Relaxed structures: P4/mmm TiAl(110) on P21/c SrNb2O6(011)

6 cells of TiAl(110) on 1 of SrNb2O6(011), with [1-10] along [100]; the film is strained by +1.3% and −3.1% in the plane and +1.1% along its normal. The learned potential PET-MAD placed the film on the substrate, for up to three pairs of terminations. DFT then relaxed up to 6 Å on each side of the interface, with the rest of the substrate held and the rest of the film rigid, and the same atoms of each slab alone.

The interface (36 Al, 32 Nb, 96 O, 16 Sr and 36 Ti atoms), relaxed in r2SCAN+rVV10:
216
Lattice="7.6884 0 0 0.068 12.3395 0 0 0 44.8" pbc="T T F"
Sr 1.991 1.761 6.885
O 0.423 5.968 6.869
O 3.599 5.958 6.87
Sr 2.027 7.786 7.116
O 2.042 10.534 7.363
O 0.285 3.145 7.743
O 3.701 3.142 7.744
O 5.856 10.974 7.925
O 0.355 0.368 7.977
O 3.623 0.388 8.012
O 7.663 8.843 8.046
O 4.095 8.832 8.067
Nb 0.084 10.879 8.151
Nb 3.833 10.868 8.152
Nb 0.107 4.96 8.292
Nb 3.9 4.954 8.299
O 5.848 4.943 8.408
O 5.847 1.675 9.027
O 2.004 5.086 9.007
Nb 0.034 1.985 9.531
Nb 4.052 1.98 9.505
O 1.982 1.916 9.589
O 2.015 8.249 9.669
O 4.233 6.468 9.834
O 7.479 6.474 9.828
Nb 0.081 8.264 9.9
Nb 4.036 8.268 9.91
O 0.306 10.637 9.937
O 3.672 10.629 9.942
O 4.156 3.649 10.288
O 7.541 3.649 10.297
O 5.862 8.827 10.278
O 7.411 0.945 11.116
O 4.222 0.958 11.12
Sr 5.855 11.293 11.174
Sr 1.999 4.279 11.441
Sr 5.846 5.15 11.403
O 0.429 8.57 11.862
O 3.57 8.565 11.857
Sr 2.008 10.664 11.874
O 1.949 0.755 12.61
O 0.333 5.719 12.743
O 3.654 5.716 12.739
O 4.205 11.376 12.998
O 7.525 11.377 13.003
Nb 3.713 1.162 13.079
Nb 7.643 1.193 13.108
O 5.832 7.374 13.066
O 0.43 3.023 13.197
O 3.501 3.029 13.227
O 5.798 1.372 13.396
Nb 3.748 7.507 13.423
Nb 7.677 7.501 13.381
O 5.842 4.389 13.898
O 1.983 7.645 14.029
Nb 0.148 4.532 14.545
Nb 4.077 4.527 14.503
O 2.026 10.661 14.53
O 4.323 9.005 14.699
O 7.394 9.01 14.729
Nb 0.182 10.841 14.818
Nb 4.111 10.871 14.847
O 0.299 0.656 14.923
O 3.62 0.657 14.928
O 1.992 4.659 14.86
O 4.171 6.318 15.187
O 7.491 6.314 15.183
O 5.876 11.279 15.316
Sr 5.804 1.401 16.085
O 4.289 3.545 16.097
O 7.36 3.524 16.076
Sr 5.838 7.75 16.438
Sr 1.986 6.813 16.469
Sr 1.952 0.822 16.822
O 0.464 11.039 16.832
O 3.535 11.017 16.81
O 1.949 3.284 17.591
O 0.333 8.248 17.725
O 3.654 8.245 17.72
O 4.137 1.566 17.979
O 7.457 1.567 17.985
O 5.832 9.903 18.047
Nb 3.713 3.691 18.06
Nb 7.643 3.722 18.089
O 0.43 5.553 18.178
O 3.501 5.558 18.208
O 5.798 3.901 18.377
Nb 3.748 10.036 18.404
Nb 7.677 10.03 18.362
O 5.842 6.918 18.879
O 1.983 10.174 19.01
O 1.958 0.851 19.511
Nb 0.148 7.061 19.526
Nb 4.077 7.056 19.484
O 4.323 11.534 19.68
O 7.394 11.539 19.71
Nb 0.114 1.03 19.799
Nb 4.043 1.061 19.828
O 1.992 7.188 19.841
O 0.299 3.185 19.904
O 3.62 3.186 19.909
O 4.171 8.847 20.168
O 7.491 8.843 20.164
O 5.808 1.468 20.297
O 4.268 5.996 21.031
O 7.422 5.978 21.022
Sr 5.831 3.888 21.187
Sr 1.973 9.321 21.543
Sr 5.838 10.258 21.469
O 0.411 1.25 21.778
O 3.453 1.245 21.753
Sr 1.958 3.369 21.752
O 1.992 5.852 22.555
O 0.225 10.717 22.823
O 3.74 10.741 22.783
Nb 0.109 6.176 23.024
Nb 3.833 6.259 22.996
O 4.031 4.095 23.107
O 5.83 6.277 23.148
O 5.782 0.23 23.184
O 7.63 4.101 23.163
Nb 3.778 0.32 23.349
O 3.618 8.088 23.265
Nb 0.121 0.313 23.378
O 0.284 8.029 23.368
O 1.949 0.196 23.835
O 5.785 9.329 24.312
O 0.066 1.916 24.541
O 3.982 1.93 24.495
Nb 3.877 9.792 24.599
Nb 7.736 9.757 24.636
O 1.952 9.637 24.792
O 0.253 5.761 24.94
O 3.834 5.813 24.89
Nb 4.042 3.808 25.025
Nb 0.248 3.776 25.168
O 4.14 11.525 25.22
O 7.46 11.507 25.231
Sr 5.849 7.051 25.427
Sr 5.811 0.966 25.65
O 2.173 3.698 25.71
O 5.932 3.704 25.673
O 3.969 8.925 26.459
O 7.439 8.927 26.507
Ti 2.447 3.735 27.755
Ti 6.322 3.766 27.752
Ti 2.768 7.904 27.777
Al 0.547 1.736 28.031
Al 0.602 5.784 27.994
Al 0.705 9.886 27.973
Al 4.534 9.91 28.02
Ti 2.564 12.027 27.982
Al 4.455 5.759 28.108
Ti 6.587 7.947 28.1
Al 4.352 1.764 28.192
Ti 6.452 11.971 28.253
Al 2.533 5.776 29.928
Al 2.591 9.883 29.905
Al 2.471 1.742 29.974
Al 6.36 1.749 29.991
Ti 0.592 3.784 30.001
Ti 4.441 3.788 30.039
Al 6.402 5.774 29.972
Ti 0.67 7.831 29.994
Ti 4.447 7.822 30.01
Al 6.439 9.895 30.006
Ti 0.681 11.981 30
Ti 4.454 11.993 30.017
Al 0.59 1.702 31.998
Al 4.438 1.701 31.999
Ti 2.519 3.749 32.027
Ti 6.374 3.751 32.025
Al 0.616 5.797 31.998
Al 4.458 5.8 32.001
Ti 2.552 7.852 32.007
Ti 6.403 7.868 32.003
Al 0.654 9.908 31.987
Al 4.475 9.906 31.982
Ti 2.576 11.979 32.001
Ti 6.423 11.967 31.987
Al 2.519 1.689 34.004
Al 6.363 1.689 34.004
Ti 0.609 3.746 34
Ti 4.453 3.746 34
Al 2.541 5.802 34.004
Al 6.385 5.802 34.004
Ti 0.631 7.859 34
Ti 4.475 7.859 34
Al 2.564 9.915 34.004
Al 6.408 9.915 34.004
Ti 0.654 11.972 34
Ti 4.498 11.972 34
Al 0.597 1.688 36.02
Al 4.441 1.688 36.02
Ti 2.532 3.744 35.997
Ti 6.376 3.744 35.997
Al 0.62 5.801 36.02
Al 4.464 5.801 36.02
Ti 2.554 7.857 35.997
Ti 6.398 7.857 35.997
Al 0.643 9.914 36.02
Al 4.487 9.914 36.02
Ti 2.577 11.97 35.997
Ti 6.421 11.97 35.997
Al 2.517 1.687 37.974
Al 6.361 1.687 37.974
Ti 0.606 3.746 37.983
Ti 4.45 3.746 37.983
Al 2.54 5.8 37.974
Al 6.384 5.8 37.974
Ti 0.628 7.859 37.983
Ti 4.473 7.859 37.983
Al 2.562 9.914 37.974
Al 6.407 9.914 37.974
Ti 0.651 11.973 37.983
Ti 4.495 11.973 37.983

The slab of P21/c SrNb2O6(011) alone (32 Nb, 96 O and 16 Sr atoms), relaxed in r2SCAN+rVV10:
144
Lattice="7.6884 0 0 0.068 12.3395 0 0 0 33.6" pbc="T T F"
Sr 1.991 1.761 7.227
O 0.423 5.968 7.211
O 3.599 5.958 7.212
Sr 2.027 7.786 7.458
O 2.042 10.534 7.705
O 0.285 3.145 8.085
O 3.701 3.142 8.086
O 0.355 0.368 8.319
O 5.856 10.974 8.267
O 3.623 0.388 8.354
O 4.095 8.832 8.409
O 7.663 8.843 8.388
Nb 0.084 10.879 8.493
Nb 3.833 10.868 8.493
Nb 0.107 4.96 8.634
Nb 3.9 4.954 8.641
O 5.848 4.943 8.75
O 2.004 5.086 9.349
O 5.847 1.675 9.369
Nb 4.052 1.98 9.847
O 1.982 1.916 9.931
Nb 0.034 1.985 9.873
O 2.015 8.249 10.011
O 4.233 6.468 10.176
O 7.479 6.474 10.17
Nb 0.081 8.264 10.242
Nb 4.036 8.268 10.252
O 0.306 10.637 10.279
O 3.672 10.629 10.284
O 4.156 3.649 10.63
O 7.541 3.649 10.639
O 5.862 8.827 10.62
O 7.411 0.945 11.458
O 4.222 0.958 11.462
Sr 5.855 11.293 11.516
Sr 5.846 5.15 11.745
Sr 1.999 4.279 11.784
O 0.429 8.57 12.204
O 3.57 8.565 12.199
Sr 2.008 10.664 12.216
O 1.949 0.755 12.952
O 0.333 5.719 13.085
O 3.654 5.716 13.081
O 4.205 11.376 13.34
O 7.525 11.377 13.345
Nb 3.713 1.162 13.421
Nb 7.643 1.193 13.45
O 5.832 7.374 13.408
O 0.43 3.023 13.539
O 3.501 3.029 13.569
O 5.798 1.372 13.738
Nb 7.677 7.501 13.723
Nb 3.748 7.507 13.765
O 5.842 4.389 14.239
O 1.983 7.645 14.371
Nb 4.077 4.527 14.845
Nb 0.148 4.532 14.887
O 2.026 10.661 14.872
O 4.323 9.005 15.041
O 7.394 9.01 15.071
O 1.992 4.659 15.202
Nb 0.182 10.841 15.16
Nb 4.111 10.871 15.189
O 0.299 0.656 15.265
O 3.62 0.657 15.27
O 4.171 6.318 15.529
O 7.491 6.314 15.525
O 5.876 11.279 15.658
Sr 5.804 1.401 16.427
O 4.289 3.545 16.439
O 7.36 3.524 16.418
Sr 1.986 6.813 16.811
Sr 5.838 7.75 16.78
Sr 1.952 0.822 17.164
O 0.464 11.039 17.174
O 3.535 11.017 17.152
O 1.949 3.284 17.933
O 0.333 8.248 18.067
O 3.654 8.245 18.062
O 4.137 1.566 18.321
O 7.457 1.567 18.326
Nb 3.713 3.691 18.402
Nb 7.643 3.722 18.431
O 5.832 9.903 18.389
O 0.43 5.553 18.52
O 3.501 5.558 18.55
O 5.798 3.901 18.719
Nb 3.748 10.036 18.746
Nb 7.677 10.03 18.704
O 5.842 6.918 19.221
O 1.983 10.174 19.352
Nb 4.077 7.056 19.826
O 1.958 0.851 19.853
Nb 0.148 7.061 19.868
O 4.323 11.534 20.022
Nb 0.114 1.03 20.141
O 7.394 11.539 20.052
Nb 4.043 1.061 20.17
O 0.299 3.185 20.246
O 1.992 7.188 20.183
O 3.62 3.186 20.251
O 4.171 8.847 20.51
O 7.491 8.843 20.506
O 5.808 1.468 20.639
Sr 5.815 3.898 21.386
O 4.256 6.005 21.397
O 7.392 5.998 21.392
Sr 1.978 9.425 21.85
Sr 5.827 10.273 21.816
O 0.351 1.279 22.135
O 3.526 1.264 22.127
Sr 1.968 3.3 22.06
O 1.964 5.755 22.969
O 0.28 10.911 22.967
O 3.679 10.91 22.97
O 4.127 3.95 23.318
O 7.525 3.945 23.322
Nb 0.067 6.299 23.359
Nb 3.8 6.296 23.352
O 0.342 8.092 23.421
O 3.601 8.097 23.419
O 5.81 6.312 23.59
Nb 0.047 0.249 23.725
Nb 3.714 0.251 23.744
O 5.772 0.304 23.651
O 1.913 0.559 24.238
O 5.822 9.474 24.242
O 1.979 9.632 24.836
Nb 3.929 9.616 24.947
Nb 7.721 9.611 24.951
Nb 0.028 3.695 25.109
Nb 3.964 3.705 25.109
O 4.149 1.848 25.195
O 7.397 1.857 25.22
O 0.169 5.727 25.212
O 3.734 5.738 25.201
O 1.964 3.597 25.362
O 4.125 11.434 25.504
O 7.538 11.431 25.506
O 5.79 4.021 25.893
Sr 5.803 6.781 26.154
Sr 5.766 0.47 26.362
O 4.222 8.609 26.379
O 7.413 8.6 26.376

The strained slab of P4/mmm TiAl(110) alone (36 Al and 36 Ti atoms), relaxed in r2SCAN+rVV10:
72
Lattice="7.6884 0 0 0.068 12.3395 0 0 0 23.04" pbc="T T F"
Al 0.611 1.679 6.522
Al 4.455 1.679 6.521
Ti 2.544 3.736 6.547
Ti 6.388 3.736 6.547
Al 0.633 5.793 6.522
Al 4.477 5.792 6.522
Ti 2.567 7.849 6.547
Ti 6.411 7.849 6.547
Al 0.656 9.905 6.521
Al 4.5 9.906 6.522
Ti 2.589 11.962 6.547
Ti 6.434 11.962 6.547
Al 2.533 1.679 8.472
Al 6.377 1.679 8.472
Ti 0.623 3.736 8.527
Ti 4.467 3.736 8.527
Al 2.556 5.793 8.472
Al 6.4 5.793 8.472
Ti 0.645 7.849 8.527
Ti 4.49 7.849 8.527
Al 2.579 9.906 8.472
Al 6.423 9.906 8.472
Ti 0.668 11.962 8.527
Ti 4.512 11.962 8.527
Al 0.612 1.68 10.509
Al 4.457 1.68 10.509
Ti 2.546 3.736 10.519
Ti 6.39 3.736 10.519
Al 0.635 5.793 10.509
Al 4.479 5.793 10.509
Ti 2.568 7.849 10.519
Ti 6.413 7.849 10.519
Al 0.658 9.906 10.509
Al 4.502 9.906 10.509
Ti 2.591 11.962 10.519
Ti 6.435 11.962 10.519
Al 2.535 1.679 12.509
Al 6.379 1.679 12.509
Ti 0.625 3.736 12.506
Ti 4.469 3.736 12.506
Al 2.558 5.792 12.509
Al 6.402 5.792 12.509
Ti 0.647 7.85 12.506
Ti 4.491 7.85 12.506
Al 2.58 9.905 12.509
Al 6.424 9.905 12.509
Ti 0.67 11.963 12.506
Ti 4.514 11.963 12.506
Al 0.613 1.679 14.525
Al 4.458 1.679 14.525
Ti 2.548 3.735 14.502
Ti 6.392 3.735 14.502
Al 0.636 5.792 14.525
Al 4.48 5.792 14.525
Ti 2.571 7.848 14.502
Ti 6.415 7.848 14.502
Al 0.659 9.905 14.525
Al 4.503 9.905 14.525
Ti 2.593 11.961 14.502
Ti 6.437 11.961 14.502
Al 2.533 1.678 16.48
Al 6.377 1.678 16.48
Ti 0.622 3.737 16.488
Ti 4.466 3.737 16.488
Al 2.556 5.791 16.48
Al 6.4 5.791 16.48
Ti 0.645 7.85 16.488
Ti 4.489 7.85 16.488
Al 2.579 9.904 16.48
Al 6.423 9.904 16.48
Ti 0.667 11.963 16.488
Ti 4.511 11.963 16.488

The interface (36 Al, 32 Nb, 96 O, 16 Sr and 36 Ti atoms), relaxed in r2SCAN+rVV10:
216
Lattice="7.6884 0 0 0.068 12.3395 0 0 0 44.8" pbc="T T F"
Sr 5.852 2.685 6.518
O 0.457 5.996 6.577
O 3.548 5.989 6.565
Sr 2.015 7.868 6.769
O 2.014 10.557 7.102
O 0.277 3.164 7.44
O 3.728 3.166 7.438
O 5.855 11.012 7.55
O 4.09 8.848 7.738
O 7.626 8.851 7.73
O 0.28 0.423 7.815
O 3.631 0.425 7.84
O 5.845 4.806 7.814
Nb 0.127 10.934 7.839
Nb 3.847 10.937 7.843
Nb 0.146 4.992 8.005
Nb 3.846 4.99 8.001
O 5.824 1.787 8.671
O 2.001 5.1 8.738
Nb 0.125 2.006 9.223
Nb 3.98 2.013 9.22
O 2.005 8.199 9.324
O 4.329 6.471 9.445
O 1.997 2.018 9.533
O 7.382 6.472 9.455
Nb 0.076 8.268 9.545
Nb 4.057 8.282 9.554
O 0.316 10.611 9.624
O 3.693 10.611 9.632
O 4.153 3.711 9.964
O 7.526 3.698 9.954
O 5.856 8.841 9.962
O 4.259 0.98 10.81
O 7.381 0.97 10.787
Sr 5.862 11.292 10.855
Sr 5.845 5.147 11.121
Sr 1.992 4.251 11.153
O 3.563 8.536 11.519
O 0.425 8.552 11.53
Sr 2.012 10.64 11.556
O 1.949 0.755 12.288
O 0.333 5.719 12.422
O 3.654 5.716 12.418
O 5.832 7.374 12.744
O 4.205 11.376 12.676
O 7.525 11.377 12.682
Nb 3.713 1.162 12.757
Nb 7.643 1.193 12.786
O 0.43 3.023 12.875
O 3.501 3.029 12.905
O 5.798 1.372 13.074
Nb 3.748 7.507 13.101
Nb 7.677 7.501 13.059
O 5.842 4.389 13.576
O 1.983 7.645 13.707
Nb 0.148 4.532 14.223
Nb 4.077 4.527 14.182
O 2.026 10.661 14.208
O 4.323 9.005 14.377
O 7.394 9.01 14.407
O 1.992 4.659 14.538
Nb 0.182 10.841 14.496
Nb 4.111 10.871 14.526
O 0.299 0.656 14.601
O 3.62 0.657 14.607
O 4.171 6.318 14.865
O 7.491 6.314 14.861
O 5.876 11.279 14.994
Sr 5.804 1.401 15.763
O 4.289 3.545 15.776
O 7.36 3.524 15.754
Sr 1.986 6.813 16.148
Sr 5.838 7.75 16.116
Sr 1.952 0.822 16.501
O 0.464 11.039 16.51
O 3.535 11.017 16.488
O 1.949 3.284 17.27
O 0.333 8.248 17.403
O 3.654 8.245 17.399
O 4.137 1.566 17.657
O 7.457 1.567 17.663
Nb 3.713 3.691 17.738
O 5.832 9.903 17.726
Nb 7.643 3.722 17.767
O 0.43 5.553 17.857
O 3.501 5.558 17.887
Nb 7.677 10.03 18.041
O 5.798 3.901 18.056
Nb 3.748 10.036 18.082
O 5.842 6.918 18.557
O 1.983 10.174 18.688
O 1.958 0.851 19.189
Nb 0.148 7.061 19.204
Nb 4.077 7.056 19.163
O 4.323 11.534 19.358
O 7.394 11.539 19.389
Nb 0.114 1.03 19.478
Nb 4.043 1.061 19.507
O 1.992 7.188 19.519
O 0.299 3.185 19.582
O 3.62 3.186 19.588
O 4.171 8.847 19.846
O 7.491 8.843 19.842
O 5.808 1.468 19.976
Sr 5.812 3.927 20.728
O 4.244 6.036 20.747
O 7.405 6.027 20.741
Sr 1.983 9.369 21.233
Sr 5.837 10.2 21.168
O 3.506 1.242 21.439
Sr 1.963 3.296 21.413
O 0.35 1.263 21.458
O 1.968 5.77 22.315
O 0.219 10.739 22.463
O 3.756 10.727 22.455
O 4.1 3.957 22.65
O 7.531 3.965 22.65
O 5.763 0.136 22.654
Nb 0.089 6.277 22.729
Nb 3.815 6.268 22.734
O 5.813 6.285 22.913
O 0.329 8.074 22.934
O 3.616 8.068 22.945
Nb 3.838 0.222 23.006
Nb 7.659 0.236 23.014
O 1.924 0.323 23.333
O 5.823 9.357 23.951
O 4.026 1.744 24.342
O 7.539 1.753 24.349
Nb 7.678 3.654 24.449
O 1.979 9.583 24.388
Nb 0.062 9.73 24.401
Nb 3.905 9.724 24.401
Nb 3.968 3.641 24.451
O 0.182 5.674 24.573
O 3.743 5.666 24.572
O 1.956 3.449 24.714
O 3.973 11.506 24.886
O 7.683 11.514 24.887
O 5.806 3.889 25.064
Sr 5.809 6.936 25.375
Sr 1.928 0.816 25.611
O 4.122 8.813 26.078
O 7.511 8.817 26.077
Ti 3.909 8.827 27.985
Ti 7.698 8.829 27.983
Al 1.944 6.769 28.312
Al 1.97 10.948 28.345
Al 5.814 10.946 28.342
Ti 3.874 0.662 28.415
Ti 7.639 0.66 28.411
Al 1.921 2.708 28.398
Al 5.765 2.716 28.365
Ti 3.858 4.753 28.371
Ti 7.695 4.752 28.372
Al 5.788 6.751 28.48
Al 3.846 2.699 30.329
Al 7.687 2.698 30.328
Ti 1.934 4.778 30.35
Al 0.042 6.835 30.29
Al 3.849 6.834 30.29
Ti 1.957 8.859 30.279
Ti 5.801 8.87 30.282
Al 3.887 10.884 30.265
Al 7.737 10.884 30.265
Ti 1.911 0.614 30.365
Ti 5.756 0.609 30.36
Ti 5.778 4.761 30.377
Ti 3.833 0.626 32.348
Ti 7.678 0.626 32.348
Al 1.922 2.692 32.336
Al 5.767 2.691 32.343
Al 1.945 6.826 32.323
Al 5.79 6.825 32.318
Ti 3.877 8.865 32.33
Ti 7.725 8.866 32.33
Al 1.967 10.9 32.318
Al 5.812 10.898 32.32
Ti 3.851 4.753 32.353
Ti 7.705 4.753 32.353
Ti 1.911 0.636 34.336
Ti 5.756 0.636 34.336
Al 3.844 2.692 34.34
Al 7.689 2.692 34.34
Ti 1.934 4.749 34.336
Ti 5.778 4.749 34.336
Al 3.867 6.805 34.34
Al 7.711 6.805 34.34
Ti 1.957 8.862 34.336
Ti 5.801 8.862 34.336
Al 3.89 10.918 34.34
Al 7.734 10.918 34.34
Ti 3.835 0.634 36.332
Ti 7.679 0.634 36.332
Ti 3.857 4.747 36.332
Ti 7.702 4.747 36.332
Ti 3.88 8.86 36.332
Ti 7.724 8.86 36.332
Al 1.923 2.691 36.355
Al 5.767 2.691 36.355
Al 1.946 6.804 36.355
Al 5.79 6.804 36.355
Al 1.968 10.917 36.355
Al 5.812 10.917 36.355
Ti 1.909 0.636 38.319
Ti 5.753 0.636 38.319
Al 3.843 2.69 38.31
Al 7.687 2.69 38.31
Ti 1.931 4.749 38.319
Ti 5.776 4.749 38.319
Al 3.865 6.803 38.31
Al 7.709 6.803 38.31
Ti 1.954 8.862 38.319
Ti 5.798 8.862 38.319
Al 3.888 10.916 38.31
Al 7.732 10.916 38.31

The slab of P21/c SrNb2O6(011) alone (32 Nb, 96 O and 16 Sr atoms), relaxed in r2SCAN+rVV10:
144
Lattice="7.6884 0 0 0.068 12.3395 0 0 0 33.6" pbc="T T F"
Sr 5.852 2.685 7.185
O 0.457 5.996 7.245
O 3.548 5.989 7.233
Sr 2.015 7.868 7.436
O 2.014 10.557 7.769
O 0.277 3.164 8.108
O 3.728 3.166 8.106
O 5.855 11.012 8.218
O 4.09 8.848 8.405
O 7.626 8.851 8.398
O 0.28 0.423 8.483
O 3.631 0.425 8.507
O 5.845 4.806 8.481
Nb 0.127 10.934 8.507
Nb 3.847 10.937 8.511
Nb 0.146 4.992 8.673
Nb 3.846 4.99 8.668
O 5.824 1.787 9.338
O 2.001 5.1 9.405
Nb 0.125 2.006 9.89
Nb 3.98 2.013 9.887
O 2.005 8.199 9.992
O 4.329 6.471 10.112
O 7.382 6.472 10.123
O 1.997 2.018 10.201
Nb 0.076 8.268 10.213
Nb 4.057 8.282 10.221
O 0.316 10.611 10.292
O 3.693 10.611 10.299
O 4.153 3.711 10.632
O 7.526 3.698 10.621
O 5.856 8.841 10.629
O 4.259 0.98 11.477
O 7.381 0.97 11.455
Sr 5.862 11.292 11.522
Sr 1.992 4.251 11.82
Sr 5.845 5.147 11.789
O 3.563 8.536 12.187
O 0.425 8.552 12.198
Sr 2.012 10.64 12.223
O 1.949 0.755 12.956
O 0.333 5.719 13.089
O 3.654 5.716 13.085
O 4.205 11.376 13.344
O 7.525 11.377 13.349
Nb 3.713 1.162 13.425
O 5.832 7.374 13.412
Nb 7.643 1.193 13.454
O 0.43 3.023 13.543
O 3.501 3.029 13.573
O 5.798 1.372 13.742
Nb 7.677 7.501 13.727
Nb 3.748 7.507 13.769
O 5.842 4.389 14.243
O 1.983 7.645 14.374
Nb 4.077 4.527 14.849
Nb 0.148 4.532 14.891
O 2.026 10.661 14.876
O 4.323 9.005 15.045
O 7.394 9.01 15.075
O 1.992 4.659 15.206
Nb 0.182 10.841 15.164
Nb 4.111 10.871 15.193
O 0.299 0.656 15.269
O 3.62 0.657 15.274
O 4.171 6.318 15.533
O 7.491 6.314 15.528
O 5.876 11.279 15.662
Sr 5.804 1.401 16.431
O 4.289 3.545 16.443
O 7.36 3.524 16.421
Sr 1.986 6.813 16.815
Sr 5.838 7.75 16.784
Sr 1.952 0.822 17.168
O 0.464 11.039 17.177
O 3.535 11.017 17.156
O 1.949 3.284 17.937
O 0.333 8.248 18.07
O 3.654 8.245 18.066
O 4.137 1.566 18.325
O 7.457 1.567 18.33
Nb 3.713 3.691 18.406
Nb 7.643 3.722 18.435
O 5.832 9.903 18.393
O 0.43 5.553 18.524
O 3.501 5.558 18.554
O 5.798 3.901 18.723
Nb 3.748 10.036 18.75
Nb 7.677 10.03 18.708
O 5.842 6.918 19.224
O 1.983 10.174 19.356
Nb 4.077 7.056 19.83
O 1.958 0.851 19.857
Nb 0.148 7.061 19.872
O 4.323 11.534 20.026
Nb 0.114 1.03 20.145
O 7.394 11.539 20.056
Nb 4.043 1.061 20.174
O 0.299 3.185 20.25
O 1.992 7.188 20.187
O 3.62 3.186 20.255
O 4.171 8.847 20.514
O 7.491 8.843 20.509
O 5.808 1.468 20.643
Sr 5.812 3.917 21.384
O 4.263 6.031 21.415
O 7.394 6.017 21.405
Sr 1.979 9.423 21.813
Sr 5.835 10.28 21.791
O 3.487 1.241 22.122
O 0.381 1.258 22.144
Sr 1.962 3.295 22.066
O 1.967 5.741 22.967
O 3.676 10.848 22.982
O 0.297 10.857 22.992
O 4.118 3.967 23.311
O 7.511 3.97 23.316
O 5.762 0.2 23.388
Nb 0.068 6.294 23.392
Nb 3.777 6.281 23.386
O 0.442 8.091 23.486
O 3.499 8.091 23.494
O 5.817 6.38 23.61
Nb 3.804 0.219 23.709
Nb 7.657 0.228 23.709
O 5.824 9.454 24.202
O 1.929 0.432 24.259
Nb 3.978 9.58 24.931
Nb 7.684 9.581 24.931
O 4.123 1.809 25.068
O 7.468 1.813 25.082
Nb 3.96 3.634 25.1
Nb 7.683 3.641 25.102
O 1.98 9.764 25.127
O 0.196 5.713 25.213
O 3.737 5.715 25.208
O 1.968 3.551 25.412
O 4.097 11.412 25.495
O 7.554 11.416 25.494
O 5.81 3.998 25.844
Sr 5.81 6.703 26.177
O 4.272 8.584 26.372
O 7.37 8.58 26.365
Sr 1.978 11.909 26.418
